Relaxed crystal structures

NH4H2PS2 (Cmme), relaxed in r2SCAN+D4:
{"group": "Cmme", "cell": {"a": 8.61, "b": 13.619, "c": 4.183}, "sites": [["N", "4a", 0.25, 0, 0], ["H", "8n", 0.1261, 0.25, 0.0844], ["H", "16o", 0.1815, 0.0438, 0.8573], ["P", "4g", 0, 0.25, 0.2987], ["S", "8m", 0, 0.1209, 0.5261]]}

P2S6Br2 (Aea2), relaxed in r2SCAN+D4:
{"group": "Aea2", "cell": {"a": 12.428, "b": 9.982, "c": 10.444}, "sites": [["P", "8b", 0.0924, 0.1653, 0], ["Br", "8b", 0.2629, 0.127, 0.9532], ["S", "8b", 0.0561, 0.3491, 0.0294], ["S", "8b", 0.081, 1.0152, 0.1472], ["S", "8b", 0.9917, 0.102, 0.8504]]}

(SCl2)(POCl3) (C2/m), relaxed in r2SCAN+D4:
{"group": "C2/m", "cell": {"a": 16.66, "b": 10.431, "c": 4.966, "beta": 94.44}, "sites": [["P", "4i", 0.191, 0, 0.4919], ["O", "4i", 0.1235, 0, 0.2867], ["S", "4g", 0, 0.1932, 0], ["Cl", "4i", 0.2995, 0, 0.3411], ["Cl", "8j", 0.1953, 0.1508, 0.7381], ["Cl", "8j", 0.0781, 0.3159, 0.1978]]}

(SCl2)(POCl3) (P1), relaxed in r2SCAN+D4:
{"group": "P1", "cell": {"a": 9.269, "b": 6.265, "c": 5.701, "alpha": 111.32, "beta": 74.32, "gamma": 58.89}, "sites": [["O", "1a", 0, 0, 0], ["P", "1a", 0.8602, 1.0303, 0.9121], ["Cl", "1a", 0.8604, 0.6892, 0.8074], ["Cl", "1a", 0.5666, 0.4303, 0.2423], ["Cl", "1a", 0.9215, 1.0216, 0.5442], ["S", "1a", 0.2257, 0.167, -0.1107], ["Cl", "1a", 0.4047, 0.2421, -0.2711], ["Cl", "1a", 0.3555, -0.0563, 0.0527]]}

(S2Cl2)(POCl3) (P1), relaxed in r2SCAN+D4:
{"group": "P1", "cell": {"a": 9.3, "b": 6.99, "c": 5.256, "alpha": 104.75, "beta": 67.5, "gamma": 64.98}, "sites": [["O", "1a", 0, 0, 0], ["P", "1a", 0.9682, -0.123, 0.7804], ["Cl", "1a", 0.8995, 0.6592, 0.8845], ["Cl", "1a", 0.7585, 0.1001, -0.2433], ["Cl", "1a", 1.1926, -0.3355, 0.3297], ["S", "1a", 0.283, 0.1054, 0.7667], ["Cl", "1a", 0.4213, 0.2521, 0.5641], ["S", "1a", 0.4301, -0.0953, -0.1154], ["Cl", "1a", 0.6451, 0.5522, 0.4966]]}

(S2Cl2)(POCl3) (P1), relaxed in PBE+D3:
{"group": "P1", "cell": {"a": 9.383, "b": 7.01, "c": 5.202, "alpha": 104.48, "beta": 68.17, "gamma": 65.42}, "sites": [["O", "1a", 0, 0, 0], ["P", "1a", 0.9648, 0.8734, 0.7849], ["Cl", "1a", 0.8963, 0.6578, 0.9045], ["Cl", "1a", 0.7563, 0.0887, 0.7546], ["Cl", "1a", 0.1815, 0.6611, 0.3345], ["S", "1a", 0.2869, 0.0904, 0.7643], ["Cl", "1a", 0.4188, 0.2469, 0.5677], ["S", "1a", 0.4335, 0.8904, 0.8853], ["Cl", "1a", 0.6444, 0.5452, 0.4985]]}

(SCl2)(PSCl3) (P1), relaxed in r2SCAN+D4:
{"group": "P1", "cell": {"a": 9.436, "b": 6.02, "c": 6.115, "alpha": 117.19, "beta": 79.42, "gamma": 61.92}, "sites": [["S", "1a", 0.0395, 0.9908, 0.0248], ["P", "1a", 0.9453, -0.1615, 0.7986], ["Cl", "1a", 0.9312, 0.5114, 0.7934], ["Cl", "1a", 0.6825, 0.1765, -0.0833], ["Cl", "1a", 1.0876, -0.3837, 0.3811], ["S", "1a", 0.3452, -0.0428, 0.6473], ["Cl", "1a", 0.4821, 0.037, 0.4338], ["Cl", "1a", 0.5412, 0.6563, 0.6819]]}

PN3S2Cl4 (P1), relaxed in r2SCAN+D4:
{"group": "P1", "cell": {"a": 7.391, "b": 6.059, "c": 5.875, "alpha": 94.53, "beta": 101.66, "gamma": 61.46}, "sites": [["P", "1a", 0.7708, 0, 0], ["N", "1a", 0.7751, 0.2616, 0.0473], ["N", "1a", 0.971, 0.7813, 0.9075], ["N", "1a", 0.1896, 0.0204, 0.0812], ["S", "1a", -0.01, 0.2648, 0.1421], ["S", "1a", 0.1956, 0.761, 0.9921], ["Cl", "1a", 0.028, 0.2265, 0.5226], ["Cl", "1a", 0.3189, 0.5414, 0.3188], ["Cl", "1a", 0.7321, 0.8779, 0.2827], ["Cl", "1a", 0.5177, 0.0644, 0.7682]]}

PN3S2Cl2F2 (P1), relaxed in r2SCAN+D4:
{"group": "P1", "cell": {"a": 6.642, "b": 6.044, "c": 5.752, "alpha": 97.85, "beta": 109.91, "gamma": 61.11}, "sites": [["P", "1a", 0.7708, 0, 0], ["N", "1a", 0.7275, 0.2705, 0.1], ["N", "1a", 1.0406, 0.7806, 1.0561], ["N", "1a", 0.2014, 0.0957, 0.3071], ["S", "1a", -0.0606, 0.3299, 0.2694], ["S", "1a", 0.2576, 0.8067, 1.2624], ["Cl", "1a", -0.1096, 0.3679, 0.6335], ["Cl", "1a", 0.2465, 0.6941, 0.5958], ["F", "1a", 0.6185, 0.9178, 0.0814], ["F", "1a", 0.6463, 0.0212, 0.7214]]}

(SBr2)(POBr3) (P1), relaxed in r2SCAN+D4:
{"group": "P1", "cell": {"a": 9.68, "b": 6.565, "c": 5.913, "alpha": 111.23, "beta": 75.22, "gamma": 58.32}, "sites": [["O", "1a", 0.994, 0.001, 0.996], ["P", "1a", 0.8531, 0.0407, 0.9201], ["Br", "1a", 0.8445, 0.6956, 0.8251], ["Br", "1a", 0.5528, 0.4695, 0.2744], ["Br", "1a", 0.9135, 0.0292, 0.5326], ["S", "1a", 0.2125, 0.1667, 0.8934], ["Br", "1a", 0.3869, 0.2629, 0.7436], ["Br", "1a", 0.3419, 0.9437, 0.0759]]}

(SI2)(POI3) (P1), relaxed in r2SCAN+D4:
{"group": "P1", "cell": {"a": 10.269, "b": 7.059, "c": 6.311, "alpha": 111.2, "beta": 77.57, "gamma": 56.5}, "sites": [["O", "1a", 0.988, 0.003, 0.991], ["P", "1a", 0.8515, 0.0466, 0.9173], ["I", "1a", 0.8445, 0.6863, 0.8151], ["I", "1a", 0.5396, 0.5058, 0.2917], ["I", "1a", 0.9122, 0.0374, 0.517], ["S", "1a", 0.2132, 0.1419, 0.8689], ["I", "1a", 0.3717, 0.2765, 0.7563], ["I", "1a", 0.3485, 0.9034, 0.0596]]}
